Relaxed crystal structures

InSe (C2/m), relaxed in vdW-DF3-opt2:
{"group": "C2/m", "cell": {"a": 11.887, "b": 4.149, "c": 4.573, "beta": 110.59}, "sites": [["In", "4i", 0.1146, 0, 0.9752], ["Se", "4i", 0.3458, 0, 0.3631]]}

InSe (C2/m), relaxed in vdW-DF3-opt2:
{"group": "C2/m", "cell": {"a": 17.097, "b": 4.042, "c": 10.2, "beta": 98.32}, "sites": [["In", "4i", 0.0703, 0, 0.0903], ["In", "4i", 0.6319, 0, 0.4371], ["In", "4i", 0.7568, 0, 0.2909], ["Se", "4i", 0.0374, 0, 0.3427], ["Se", "4i", 0.6684, 0, 0.0514], ["Se", "4i", 0.6402, 0, 0.7003]]}

InSe (R3m), relaxed in vdW-DF3-opt2:
{"group": "R3m", "cell": {"a": 4.048, "c": 24.97}, "sites": [["In", "3a", 0, 0, 0], ["In", "3a", 0, 0, 0.1121], ["Se", "3a", 0, 0, 0.8303], ["Se", "3a", 0, 0, 0.6151]]}

InSe (I-4), relaxed in vdW-DF3-opt2:
{"group": "I-4", "cell": {"a": 8.144, "c": 6.742}, "sites": [["In", "8g", 0.4315, 0.1617, 0.0205], ["Se", "8g", 0.156, 0.1298, 0.2401]]}

InSe (P21/c), relaxed in vdW-DF3-opt2:
{"group": "P2_1/c", "cell": {"a": 4.219, "b": 6.26, "c": 8.236, "beta": 103.24}, "sites": [["In", "4e", 1.0265, 0.3103, 0.0959], ["Se", "4e", 0.3289, 0.9284, 0.1815]]}

InSe (Iba2), relaxed in vdW-DF3-opt2:
{"group": "Iba2", "cell": {"a": 7.804, "b": 8.295, "c": 7.014}, "sites": [["In", "8c", 0.0697, 0.1587, 0], ["Se", "8c", 0.8587, 0.3498, 0.2057]]}

InSe (C2/m), relaxed in vdW-DF3-opt2:
{"group": "C2/m", "cell": {"a": 24.48, "b": 4.009, "c": 8.62, "beta": 108.89}, "sites": [["In", "4i", 0.9401, 0, 0.9583], ["In", "4i", 0.337, 0, 0.1556], ["In", "4i", 0.2899, 0, 0.8166], ["Se", "4i", 0.9127, 0, 0.2406], ["Se", "4i", 0.3903, 0, 0.7547], ["Se", "4i", 0.2738, 0, 0.3547]]}

InSe (C2/m), relaxed in vdW-DF3-opt2:
{"group": "C2/m", "cell": {"a": 17.057, "b": 4.035, "c": 11.433, "beta": 105.9}, "sites": [["In", "4i", 0.042, 0, 0.1228], ["In", "4i", 0.2602, 0, 0.6913], ["In", "4i", 0.3768, 0, 0.5629], ["Se", "4i", 0.1014, 0, 0.5789], ["Se", "4i", 0.2059, 0, 0.1494], ["Se", "4i", 0.4936, 0, 0.241]]}

InSe (I-42d), relaxed in vdW-DF3-opt2:
{"group": "I-42d", "cell": {"a": 7.549, "c": 8.362}, "sites": [["In", "4a", 0, 0, 0], ["In", "4b", 0, 0, 0.5], ["Se", "8d", 0.1977, 0.25, 0.125]]}
